Relaxed structures from a DFT study of the reaction CH3* + H* → CH4(g) (recombinative desorption) at two neighbouring rebonded atoms at a step's foot (Si-CH3 and Si-H) on otherwise H-covered Si(001)-2×1 with rebonded SB steps

They can include metastable forms and reference structures, such as a clean host or a free molecule. Learned potentials proposed many of the starting structures, and made any amorphous part.

A slab (CH94Si204), relaxed in r2SCAN+rVV10 with the first 128 atoms held:
299
Lattice="15.3748 0 0 0 30.7495 0 0 0 25" pbc="T T F"
H 1.922 0.789 6
H 5.766 0.789 6
H 9.609 0.789 6
H 13.453 0.789 6
H 1.922 3.055 6
H 5.766 3.055 6
H 9.609 3.055 6
H 13.453 3.055 6
H 1.922 4.633 6
H 5.766 4.633 6
H 9.609 4.633 6
H 13.453 4.633 6
H 1.922 6.899 6
H 5.766 6.899 6
H 9.609 6.899 6
H 13.453 6.899 6
H 1.922 8.476 6
H 5.766 8.476 6
H 9.609 8.476 6
H 13.453 8.476 6
H 1.922 10.742 6
H 5.766 10.742 6
H 9.609 10.742 6
H 13.453 10.742 6
H 1.922 12.32 6
H 5.766 12.32 6
H 9.609 12.32 6
H 13.453 12.32 6
H 1.922 14.586 6
H 5.766 14.586 6
H 9.609 14.586 6
H 13.453 14.586 6
H 1.922 16.164 6
H 5.766 16.164 6
H 9.609 16.164 6
H 13.453 16.164 6
H 1.922 18.43 6
H 5.766 18.43 6
H 9.609 18.43 6
H 13.453 18.43 6
H 1.922 20.007 6
H 5.766 20.007 6
H 9.609 20.007 6
H 13.453 20.007 6
H 1.922 22.273 6
H 5.766 22.273 6
H 9.609 22.273 6
H 13.453 22.273 6
H 1.922 23.851 6
H 5.766 23.851 6
H 9.609 23.851 6
H 13.453 23.851 6
H 1.922 26.117 6
H 5.766 26.117 6
H 9.609 26.117 6
H 13.453 26.117 6
H 1.922 27.695 6
H 5.766 27.695 6
H 9.609 27.695 6
H 13.453 27.695 6
H 1.922 29.961 6
H 5.766 29.961 6
H 9.609 29.961 6
H 13.453 29.961 6
Si 1.922 1.922 6.968
Si 5.766 1.922 6.968
Si 9.609 1.922 6.968
Si 13.453 1.922 6.968
Si 1.922 5.766 6.968
Si 5.766 5.766 6.968
Si 9.609 5.766 6.968
Si 13.453 5.766 6.968
Si 1.922 9.609 6.968
Si 5.766 9.609 6.968
Si 9.609 9.609 6.968
Si 13.453 9.609 6.968
Si 1.922 13.453 6.968
Si 5.766 13.453 6.968
Si 9.609 13.453 6.968
Si 13.453 13.453 6.968
Si 1.922 17.297 6.968
Si 5.766 17.297 6.968
Si 9.609 17.297 6.968
Si 13.453 17.297 6.968
Si 1.922 21.14 6.968
Si 5.766 21.14 6.968
Si 9.609 21.14 6.968
Si 13.453 21.14 6.968
Si 1.922 24.984 6.968
Si 5.766 24.984 6.968
Si 9.609 24.984 6.968
Si 13.453 24.984 6.968
Si 1.922 28.828 6.968
Si 5.766 28.828 6.968
Si 9.609 28.828 6.968
Si 13.453 28.828 6.968
Si 0 1.922 8.327
Si 3.844 1.922 8.327
Si 7.687 1.922 8.327
Si 11.531 1.922 8.327
Si 0 5.766 8.327
Si 3.844 5.766 8.327
Si 7.687 5.766 8.327
Si 11.531 5.766 8.327
Si 0 9.609 8.327
Si 3.844 9.609 8.327
Si 7.687 9.609 8.327
Si 11.531 9.609 8.327
Si 0 13.453 8.327
Si 3.844 13.453 8.327
Si 7.687 13.453 8.327
Si 11.531 13.453 8.327
Si 0 17.297 8.327
Si 3.844 17.297 8.327
Si 7.687 17.297 8.327
Si 11.531 17.297 8.327
Si 0 21.14 8.327
Si 3.844 21.14 8.327
Si 7.687 21.14 8.327
Si 11.531 21.14 8.327
Si 0 24.984 8.327
Si 3.844 24.984 8.327
Si 7.687 24.984 8.327
Si 11.531 24.984 8.327
Si 0 28.828 8.327
Si 3.844 28.828 8.327
Si 7.687 28.828 8.327
Si 11.531 28.828 8.327
Si 0 3.844 9.63
Si 3.843 3.844 9.63
Si 7.688 3.844 9.629
Si 11.531 3.844 9.63
Si 3.865 11.526 9.616
Si 7.668 11.527 9.615
Si 11.549 11.526 9.616
Si 15.355 11.526 9.616
Si 3.863 26.911 9.616
Si 7.668 26.911 9.616
Si 11.551 26.911 9.616
Si 15.355 26.911 9.616
Si 3.869 15.38 9.669
Si 7.663 15.381 9.669
Si 11.555 15.38 9.669
Si 15.35 15.38 9.669
Si 3.877 19.218 9.711
Si 7.654 19.218 9.71
Si 11.564 19.218 9.711
Si 15.342 19.218 9.711
Si 3.869 23.056 9.669
Si 7.662 23.057 9.669
Si 11.556 23.056 9.669
Si 15.35 23.056 9.669
Si 3.846 7.718 9.794
Si 7.686 7.718 9.794
Si 11.533 7.718 9.794
Si 15.373 7.718 9.794
Si 3.846 30.719 9.795
Si 7.685 30.719 9.794
Si 11.533 30.719 9.794
Si 15.373 30.719 9.795
Si 1.922 3.844 10.944
Si 5.766 3.844 10.944
Si 9.609 3.844 10.944
Si 13.453 3.844 10.944
Si 1.923 11.497 10.868
Si 9.608 11.498 10.87
Si 1.922 26.94 10.869
Si 9.609 26.94 10.869
Si 5.768 11.581 10.958
Si 13.452 11.58 10.957
Si 1.922 15.381 10.953
Si 9.609 15.38 10.953
Si 1.922 19.218 11.006
Si 9.609 19.218 11.006
Si 1.922 23.056 10.953
Si 9.609 23.056 10.953
Si 5.766 26.857 10.958
Si 13.453 26.857 10.958
Si 5.766 15.427 11.073
Si 13.453 15.428 11.073
Si 5.765 23.009 11.073
Si 13.453 23.009 11.073
Si 1.922 7.758 11.233
Si 5.765 7.781 11.244
Si 9.61 7.761 11.233
Si 13.453 7.778 11.244
Si 5.765 19.219 11.174
Si 13.453 19.218 11.174
Si 1.922 30.679 11.234
Si 5.766 30.659 11.245
Si 9.609 30.679 11.234
Si 13.453 30.659 11.245
Si 1.922 13.393 12.161
Si 9.606 13.394 12.163
Si 1.922 25.043 12.161
Si 9.609 25.043 12.161
Si 5.77 13.471 12.339
Si 13.453 13.47 12.338
Si 1.922 17.269 12.304
Si 9.609 17.269 12.303
Si 1.922 21.168 12.304
Si 9.609 21.168 12.304
Si 5.766 24.967 12.338
Si 13.453 24.966 12.338
Si 1.922 2.01 12.428
Si 5.766 2.004 12.426
Si 9.609 2.01 12.428
Si 13.453 2.003 12.426
Si 1.922 5.678 12.428
Si 5.765 5.686 12.424
Si 9.61 5.68 12.426
Si 13.453 5.684 12.426
Si 1.922 9.849 12.525
Si 9.6 9.851 12.526
Si 1.922 28.588 12.525
Si 9.609 28.588 12.525
Si 5.775 9.881 12.559
Si 13.453 9.879 12.559
Si 5.766 17.272 12.555
Si 13.453 17.272 12.556
Si 5.766 21.164 12.556
Si 13.453 21.164 12.556
Si 5.766 28.558 12.559
Si 13.453 28.557 12.559
Si -0.001 2.638 13.641
Si 3.845 2.639 13.641
Si 7.686 2.639 13.641
Si 11.533 2.639 13.641
Si 3.846 5.05 13.64
Si 11.532 5.049 13.64
Si 15.373 5.049 13.641
Si 7.686 5.05 13.638
Si 0.063 13.133 13.567
Si 3.783 13.134 13.565
Si 7.75 13.122 13.571
Si 11.467 13.134 13.566
Si 0.062 25.303 13.567
Si 3.781 25.303 13.567
Si 7.75 25.303 13.567
Si 11.469 25.303 13.567
Si 0.024 10.635 13.736
Si 3.823 10.634 13.732
Si 11.505 10.634 13.731
Si 0.024 27.802 13.736
Si 3.82 27.802 13.736
Si 7.711 27.802 13.736
Si 11.507 27.802 13.736
Si 7.711 10.616 13.774
Si 0.116 17.18 13.803
Si 3.728 17.181 13.803
Si 7.803 17.18 13.804
Si 11.415 17.18 13.803
Si 0.116 21.256 13.803
Si 3.728 21.256 13.803
Si 7.803 21.256 13.803
Si 11.415 21.256 13.803
Si 0.712 15.067 14.9
Si 3.133 15.067 14.899
Si 8.397 15.064 14.896
Si 10.818 15.067 14.899
Si 0.712 23.369 14.9
Si 3.132 23.37 14.9
Si 8.399 23.369 14.9
Si 10.819 23.369 14.9
H -0.001 2.113 15.039
H 3.845 2.113 15.039
H 7.686 2.115 15.04
H 11.531 2.113 15.039
H -0.001 5.576 15.039
H 3.845 5.576 15.038
H 7.687 5.578 15.036
H 11.531 5.576 15.038
Si 0.715 19.218 14.98
Si 3.129 19.218 14.98
Si 8.402 19.218 14.98
Si 10.816 19.218 14.98
H 0.039 10.143 15.145
H 3.804 10.145 15.143
H 11.494 10.144 15.143
H 0.039 28.293 15.146
H 3.804 28.293 15.146
H 7.727 28.293 15.146
H 11.492 28.293 15.146
H 7.717 8.902 15.573
C 7.726 9.994 15.552
H 8.621 10.34 16.074
H 6.85 10.356 16.094
H 0.228 15.068 16.313
H 3.617 15.068 16.313
H 7.916 15.068 16.311
H 11.301 15.068 16.313
H 0.227 23.369 16.313
H 3.617 23.369 16.313
H 7.914 23.369 16.313
H 11.304 23.369 16.313
H 0.221 19.218 16.39
H 3.623 19.218 16.39
H 7.908 19.219 16.39
H 11.31 19.218 16.39

A slab (H90Si204), relaxed in r2SCAN+rVV10 with the first 128 atoms held:
294
Lattice="15.3748 0 0 0 30.7495 0 0 0 25" pbc="T T F"
H 1.922 0.789 6
H 5.766 0.789 6
H 9.609 0.789 6
H 13.453 0.789 6
H 1.922 3.055 6
H 5.766 3.055 6
H 9.609 3.055 6
H 13.453 3.055 6
H 1.922 4.633 6
H 5.766 4.633 6
H 9.609 4.633 6
H 13.453 4.633 6
H 1.922 6.899 6
H 5.766 6.899 6
H 9.609 6.899 6
H 13.453 6.899 6
H 1.922 8.476 6
H 5.766 8.476 6
H 9.609 8.476 6
H 13.453 8.476 6
H 1.922 10.742 6
H 5.766 10.742 6
H 9.609 10.742 6
H 13.453 10.742 6
H 1.922 12.32 6
H 5.766 12.32 6
H 9.609 12.32 6
H 13.453 12.32 6
H 1.922 14.586 6
H 5.766 14.586 6
H 9.609 14.586 6
H 13.453 14.586 6
H 1.922 16.164 6
H 5.766 16.164 6
H 9.609 16.164 6
H 13.453 16.164 6
H 1.922 18.43 6
H 5.766 18.43 6
H 9.609 18.43 6
H 13.453 18.43 6
H 1.922 20.007 6
H 5.766 20.007 6
H 9.609 20.007 6
H 13.453 20.007 6
H 1.922 22.273 6
H 5.766 22.273 6
H 9.609 22.273 6
H 13.453 22.273 6
H 1.922 23.851 6
H 5.766 23.851 6
H 9.609 23.851 6
H 13.453 23.851 6
H 1.922 26.117 6
H 5.766 26.117 6
H 9.609 26.117 6
H 13.453 26.117 6
H 1.922 27.695 6
H 5.766 27.695 6
H 9.609 27.695 6
H 13.453 27.695 6
H 1.922 29.961 6
H 5.766 29.961 6
H 9.609 29.961 6
H 13.453 29.961 6
Si 1.922 1.922 6.968
Si 5.766 1.922 6.968
Si 9.609 1.922 6.968
Si 13.453 1.922 6.968
Si 1.922 5.766 6.968
Si 5.766 5.766 6.968
Si 9.609 5.766 6.968
Si 13.453 5.766 6.968
Si 1.922 9.609 6.968
Si 5.766 9.609 6.968
Si 9.609 9.609 6.968
Si 13.453 9.609 6.968
Si 1.922 13.453 6.968
Si 5.766 13.453 6.968
Si 9.609 13.453 6.968
Si 13.453 13.453 6.968
Si 1.922 17.297 6.968
Si 5.766 17.297 6.968
Si 9.609 17.297 6.968
Si 13.453 17.297 6.968
Si 1.922 21.14 6.968
Si 5.766 21.14 6.968
Si 9.609 21.14 6.968
Si 13.453 21.14 6.968
Si 1.922 24.984 6.968
Si 5.766 24.984 6.968
Si 9.609 24.984 6.968
Si 13.453 24.984 6.968
Si 1.922 28.828 6.968
Si 5.766 28.828 6.968
Si 9.609 28.828 6.968
Si 13.453 28.828 6.968
Si 0 1.922 8.327
Si 3.844 1.922 8.327
Si 7.687 1.922 8.327
Si 11.531 1.922 8.327
Si 0 5.766 8.327
Si 3.844 5.766 8.327
Si 7.687 5.766 8.327
Si 11.531 5.766 8.327
Si 0 9.609 8.327
Si 3.844 9.609 8.327
Si 7.687 9.609 8.327
Si 11.531 9.609 8.327
Si 0 13.453 8.327
Si 3.844 13.453 8.327
Si 7.687 13.453 8.327
Si 11.531 13.453 8.327
Si 0 17.297 8.327
Si 3.844 17.297 8.327
Si 7.687 17.297 8.327
Si 11.531 17.297 8.327
Si 0 21.14 8.327
Si 3.844 21.14 8.327
Si 7.687 21.14 8.327
Si 11.531 21.14 8.327
Si 0 24.984 8.327
Si 3.844 24.984 8.327
Si 7.687 24.984 8.327
Si 11.531 24.984 8.327
Si 0 28.828 8.327
Si 3.844 28.828 8.327
Si 7.687 28.828 8.327
Si 11.531 28.828 8.327
Si 0.001 3.844 9.63
Si 3.844 3.844 9.629
Si 7.685 3.843 9.629
Si 11.529 3.843 9.63
Si 3.874 11.528 9.611
Si 7.678 11.518 9.635
Si 11.538 11.527 9.619
Si 15.371 11.526 9.61
Si 3.863 26.911 9.615
Si 7.668 26.911 9.615
Si 11.551 26.911 9.616
Si 15.355 26.911 9.616
Si 3.872 15.381 9.668
Si 7.657 15.383 9.668
Si 11.554 15.382 9.667
Si 15.355 15.382 9.666
Si 3.877 19.219 9.71
Si 7.653 19.219 9.71
Si 11.563 19.219 9.711
Si 15.342 19.219 9.711
Si 3.868 23.057 9.668
Si 7.662 23.057 9.668
Si 11.556 23.057 9.669
Si 15.35 23.057 9.669
Si 0.004 7.714 9.787
Si 3.849 7.718 9.796
Si 7.673 7.715 9.793
Si 11.521 7.718 9.792
Si 3.846 30.719 9.794
Si 7.685 30.719 9.794
Si 11.533 30.719 9.795
Si 15.373 30.719 9.795
Si 1.922 3.844 10.944
Si 5.764 3.847 10.945
Si 9.607 3.841 10.942
Si 13.452 3.841 10.943
Si 1.933 11.497 10.867
Si 9.627 11.495 10.93
Si 13.452 11.598 10.936
Si 9.606 15.392 10.948
Si 1.922 26.94 10.869
Si 9.609 26.941 10.869
Si 5.769 11.572 10.962
Si 1.925 15.382 10.952
Si 1.922 19.219 11.005
Si 9.608 19.222 11.005
Si 1.922 23.056 10.953
Si 9.609 23.058 10.952
Si 5.765 26.858 10.957
Si 13.453 26.858 10.958
Si 5.765 15.421 11.078
Si 13.455 15.444 11.063
Si 5.765 23.009 11.072
Si 13.453 23.01 11.073
Si 1.921 7.758 11.233
Si 9.596 7.75 11.232
Si 13.451 7.757 11.219
Si 5.764 19.218 11.174
Si 13.452 19.222 11.174
Si 1.922 30.68 11.234
Si 5.765 30.66 11.245
Si 9.609 30.679 11.234
Si 13.453 30.659 11.245
Si 5.761 7.797 11.254
Si 1.933 13.394 12.158
Si 9.572 13.422 12.174
Si 1.922 25.043 12.161
Si 9.609 25.044 12.161
Si 5.781 13.462 12.341
Si 13.467 13.487 12.324
Si 1.923 17.27 12.303
Si 9.603 17.275 12.304
Si 1.922 21.168 12.303
Si 9.608 21.171 12.303
Si 5.765 24.967 12.337
Si 13.453 24.968 12.338
Si 1.922 2.01 12.428
Si 5.764 2.005 12.425
Si 9.607 2.009 12.429
Si 13.452 2.003 12.427
Si 1.922 5.678 12.427
Si 5.764 5.692 12.422
Si 9.602 5.673 12.427
Si 13.452 5.679 12.426
Si 1.921 9.849 12.524
Si 13.469 9.852 12.515
Si 1.922 28.588 12.525
Si 9.609 28.589 12.525
Si 9.452 9.789 12.605
Si 5.811 9.893 12.569
Si 5.766 17.272 12.554
Si 13.453 17.277 12.558
Si 5.765 21.165 12.555
Si 13.453 21.167 12.556
Si 5.765 28.558 12.559
Si 13.453 28.558 12.559
Si 11.446 10.728 13.36
Si 11.466 13.205 13.53
Si 3.845 2.641 13.641
Si 7.683 2.64 13.642
Si 11.531 2.64 13.64
Si 15.373 2.638 13.641
Si 0 5.05 13.641
Si 3.847 5.052 13.64
Si 7.679 5.051 13.642
Si 11.528 5.051 13.639
Si 0.068 13.143 13.56
Si 3.791 13.123 13.565
Si 7.744 13.099 13.598
Si 0.062 25.303 13.567
Si 3.781 25.303 13.567
Si 7.749 25.305 13.567
Si 11.468 25.304 13.567
Si 0.015 10.65 13.725
Si 3.834 10.619 13.727
Si 0.024 27.802 13.736
Si 3.82 27.802 13.736
Si 7.711 27.803 13.736
Si 11.507 27.803 13.736
Si 0.117 17.183 13.803
Si 3.729 17.179 13.803
Si 7.799 17.183 13.806
Si 11.412 17.19 13.802
Si 0.116 21.257 13.804
Si 3.728 21.256 13.803
Si 7.802 21.259 13.803
Si 11.414 21.26 13.803
Si 7.652 10.543 14.003
Si 0.717 15.071 14.9
Si 3.138 15.061 14.895
Si 8.373 15.063 14.894
Si 10.793 15.093 14.915
Si 0.712 23.37 14.9
Si 3.132 23.369 14.9
Si 8.398 23.372 14.9
Si 10.818 23.372 14.901
H 3.844 2.114 15.039
H 7.685 2.111 15.038
H 11.531 2.117 15.039
H 15.373 2.114 15.039
H 3.843 5.578 15.037
H 7.686 5.578 15.039
H 11.53 5.578 15.036
H 15.372 5.577 15.038
Si 0.716 19.22 14.981
Si 3.13 19.217 14.979
Si 8.397 19.222 14.979
Si 10.812 19.225 14.982
H 3.803 10.139 15.14
H 15.37 10.147 15.129
H 0.039 28.294 15.146
H 3.804 28.294 15.145
H 7.727 28.295 15.145
H 11.491 28.294 15.146
H 0.228 15.065 16.311
H 3.616 15.066 16.31
H 7.906 15.086 16.314
H 11.303 15.071 16.318
H 0.228 23.369 16.314
H 3.616 23.369 16.313
H 7.913 23.371 16.313
H 11.303 23.37 16.314
H 0.221 19.218 16.39
H 3.623 19.218 16.39
H 7.905 19.224 16.39
H 11.309 19.222 16.39

A slab (CH96Si204), relaxed in r2SCAN+rVV10 with the first 128 atoms held:
301
Lattice="15.3748 0 0 0 30.7495 0 0 0 25" pbc="T T F"
H 1.922 0.789 6
H 5.766 0.789 6
H 9.609 0.789 6
H 13.453 0.789 6
H 1.922 3.055 6
H 5.766 3.055 6
H 9.609 3.055 6
H 13.453 3.055 6
H 1.922 4.633 6
H 5.766 4.633 6
H 9.609 4.633 6
H 13.453 4.633 6
H 1.922 6.899 6
H 5.766 6.899 6
H 9.609 6.899 6
H 13.453 6.899 6
H 1.922 8.476 6
H 5.766 8.476 6
H 9.609 8.476 6
H 13.453 8.476 6
H 1.922 10.742 6
H 5.766 10.742 6
H 9.609 10.742 6
H 13.453 10.742 6
H 1.922 12.32 6
H 5.766 12.32 6
H 9.609 12.32 6
H 13.453 12.32 6
H 1.922 14.586 6
H 5.766 14.586 6
H 9.609 14.586 6
H 13.453 14.586 6
H 1.922 16.164 6
H 5.766 16.164 6
H 9.609 16.164 6
H 13.453 16.164 6
H 1.922 18.43 6
H 5.766 18.43 6
H 9.609 18.43 6
H 13.453 18.43 6
H 1.922 20.007 6
H 5.766 20.007 6
H 9.609 20.007 6
H 13.453 20.007 6
H 1.922 22.273 6
H 5.766 22.273 6
H 9.609 22.273 6
H 13.453 22.273 6
H 1.922 23.851 6
H 5.766 23.851 6
H 9.609 23.851 6
H 13.453 23.851 6
H 1.922 26.117 6
H 5.766 26.117 6
H 9.609 26.117 6
H 13.453 26.117 6
H 1.922 27.695 6
H 5.766 27.695 6
H 9.609 27.695 6
H 13.453 27.695 6
H 1.922 29.961 6
H 5.766 29.961 6
H 9.609 29.961 6
H 13.453 29.961 6
Si 1.922 1.922 6.968
Si 5.766 1.922 6.968
Si 9.609 1.922 6.968
Si 13.453 1.922 6.968
Si 1.922 5.766 6.968
Si 5.766 5.766 6.968
Si 9.609 5.766 6.968
Si 13.453 5.766 6.968
Si 1.922 9.609 6.968
Si 5.766 9.609 6.968
Si 9.609 9.609 6.968
Si 13.453 9.609 6.968
Si 1.922 13.453 6.968
Si 5.766 13.453 6.968
Si 9.609 13.453 6.968
Si 13.453 13.453 6.968
Si 1.922 17.297 6.968
Si 5.766 17.297 6.968
Si 9.609 17.297 6.968
Si 13.453 17.297 6.968
Si 1.922 21.14 6.968
Si 5.766 21.14 6.968
Si 9.609 21.14 6.968
Si 13.453 21.14 6.968
Si 1.922 24.984 6.968
Si 5.766 24.984 6.968
Si 9.609 24.984 6.968
Si 13.453 24.984 6.968
Si 1.922 28.828 6.968
Si 5.766 28.828 6.968
Si 9.609 28.828 6.968
Si 13.453 28.828 6.968
Si 0 1.922 8.327
Si 3.844 1.922 8.327
Si 7.687 1.922 8.327
Si 11.531 1.922 8.327
Si 0 5.766 8.327
Si 3.844 5.766 8.327
Si 7.687 5.766 8.327
Si 11.531 5.766 8.327
Si 0 9.609 8.327
Si 3.844 9.609 8.327
Si 7.687 9.609 8.327
Si 11.531 9.609 8.327
Si 0 13.453 8.327
Si 3.844 13.453 8.327
Si 7.687 13.453 8.327
Si 11.531 13.453 8.327
Si 0 17.297 8.327
Si 3.844 17.297 8.327
Si 7.687 17.297 8.327
Si 11.531 17.297 8.327
Si 0 21.14 8.327
Si 3.844 21.14 8.327
Si 7.687 21.14 8.327
Si 11.531 21.14 8.327
Si 0 24.984 8.327
Si 3.844 24.984 8.327
Si 7.687 24.984 8.327
Si 11.531 24.984 8.327
Si 0 28.828 8.327
Si 3.844 28.828 8.327
Si 7.687 28.828 8.327
Si 11.531 28.828 8.327
Si 0 3.844 9.63
Si 3.844 3.844 9.63
Si 7.688 3.844 9.63
Si 11.531 3.844 9.63
Si 3.863 11.526 9.615
Si 7.668 11.526 9.616
Si 11.551 11.526 9.616
Si 15.356 11.527 9.615
Si 3.863 26.911 9.616
Si 7.668 26.911 9.616
Si 11.551 26.911 9.616
Si 15.355 26.911 9.616
Si 3.869 15.38 9.668
Si 7.663 15.38 9.669
Si 11.556 15.38 9.669
Si 15.351 15.381 9.668
Si 3.877 19.219 9.71
Si 7.654 19.219 9.711
Si 11.564 19.219 9.71
Si 15.342 19.219 9.71
Si 3.869 23.057 9.669
Si 7.662 23.057 9.669
Si 11.556 23.057 9.669
Si 15.35 23.057 9.669
Si -0.001 7.718 9.794
Si 3.846 7.718 9.794
Si 7.686 7.718 9.794
Si 11.533 7.718 9.795
Si 3.846 30.719 9.794
Si 7.685 30.719 9.794
Si 11.533 30.719 9.794
Si 15.373 30.719 9.794
Si 1.922 3.844 10.944
Si 5.765 3.843 10.944
Si 9.609 3.843 10.944
Si 13.453 3.844 10.944
Si 1.922 11.497 10.869
Si 9.609 11.497 10.869
Si 1.922 26.94 10.869
Si 9.609 26.94 10.869
Si 5.766 11.58 10.957
Si 13.454 11.581 10.957
Si 1.922 15.381 10.952
Si 9.609 15.381 10.953
Si 1.922 19.219 11.006
Si 9.609 19.219 11.005
Si 1.922 23.056 10.953
Si 9.609 23.056 10.953
Si 5.765 26.857 10.958
Si 13.453 26.857 10.958
Si 5.765 15.429 11.072
Si 13.454 15.429 11.072
Si 5.766 23.009 11.073
Si 13.453 23.009 11.073
Si 1.922 7.758 11.234
Si 5.766 7.778 11.244
Si 9.609 7.758 11.235
Si 13.453 7.777 11.245
Si 5.766 19.218 11.174
Si 13.453 19.219 11.174
Si 1.922 30.679 11.234
Si 5.766 30.659 11.245
Si 9.609 30.679 11.234
Si 13.453 30.659 11.245
Si 1.922 13.394 12.16
Si 9.609 13.394 12.162
Si 1.922 25.043 12.161
Si 9.609 25.043 12.161
Si 5.766 13.471 12.337
Si 13.454 13.472 12.336
Si 1.922 17.269 12.303
Si 9.609 17.27 12.303
Si 1.922 21.168 12.303
Si 9.609 21.168 12.303
Si 5.766 24.966 12.338
Si 13.453 24.967 12.338
Si 1.922 2.01 12.428
Si 5.765 2.003 12.426
Si 9.609 2.009 12.428
Si 13.453 2.003 12.426
Si 1.922 5.678 12.428
Si 5.766 5.684 12.426
Si 9.609 5.677 12.428
Si 13.453 5.684 12.426
Si 1.922 9.849 12.525
Si 9.61 9.849 12.526
Si 1.922 28.588 12.525
Si 9.609 28.588 12.525
Si 5.766 9.879 12.557
Si 13.454 9.88 12.557
Si 5.766 17.272 12.555
Si 13.453 17.274 12.555
Si 5.766 21.164 12.555
Si 13.453 21.165 12.555
Si 5.766 28.557 12.559
Si 13.453 28.558 12.559
Si -0.001 2.638 13.641
Si 3.845 2.638 13.642
Si 7.686 2.638 13.642
Si 11.533 2.638 13.642
Si -0.002 5.049 13.641
Si 3.845 5.049 13.641
Si 7.686 5.048 13.641
Si 11.533 5.049 13.641
Si 0.063 13.134 13.566
Si 3.782 13.134 13.566
Si 7.749 13.135 13.566
Si 11.471 13.135 13.565
Si 0.062 25.303 13.567
Si 3.781 25.303 13.567
Si 7.75 25.303 13.567
Si 11.469 25.304 13.567
Si 0.024 10.635 13.735
Si 3.821 10.635 13.735
Si 7.71 10.635 13.735
Si 11.509 10.636 13.735
Si 0.024 27.802 13.736
Si 3.82 27.802 13.736
Si 7.711 27.802 13.736
Si 11.507 27.802 13.736
Si 0.116 17.181 13.803
Si 3.729 17.181 13.803
Si 7.803 17.18 13.803
Si 11.416 17.182 13.803
Si 0.116 21.256 13.803
Si 3.728 21.256 13.803
Si 7.803 21.256 13.803
Si 11.416 21.257 13.803
Si 0.712 15.068 14.9
Si 3.133 15.067 14.899
Si 8.399 15.069 14.901
Si 10.82 15.07 14.899
Si 0.712 23.37 14.9
Si 3.132 23.369 14.9
Si 8.399 23.369 14.9
Si 10.819 23.37 14.9
H -0.001 2.112 15.039
H 3.844 2.112 15.039
H 7.687 2.112 15.039
H 11.532 2.112 15.039
H -0.001 5.575 15.039
H 3.845 5.575 15.039
H 7.687 5.573 15.039
H 11.532 5.575 15.039
Si 0.715 19.219 14.98
Si 3.13 19.218 14.98
Si 8.402 19.218 14.98
Si 10.817 19.22 14.979
H 0.039 10.144 15.144
H 3.806 10.144 15.145
H 7.72 10.14 15.143
H 11.497 10.144 15.145
H 0.04 28.293 15.146
H 3.804 28.293 15.146
H 7.727 28.293 15.146
H 11.492 28.294 15.146
H 0.228 15.068 16.313
H 3.618 15.067 16.312
H 7.913 15.071 16.313
H 11.307 15.068 16.312
H 0.227 23.37 16.313
H 3.617 23.369 16.313
H 7.915 23.369 16.314
H 11.303 23.369 16.314
H 0.221 19.219 16.39
H 3.623 19.218 16.39
H 7.909 19.218 16.39
H 11.31 19.219 16.39
H 10.226 12.338 16.502
H 8.477 12.312 16.825
C 9.46 12.09 17.236
H 9.523 11.03 17.473
H 9.619 12.68 18.136
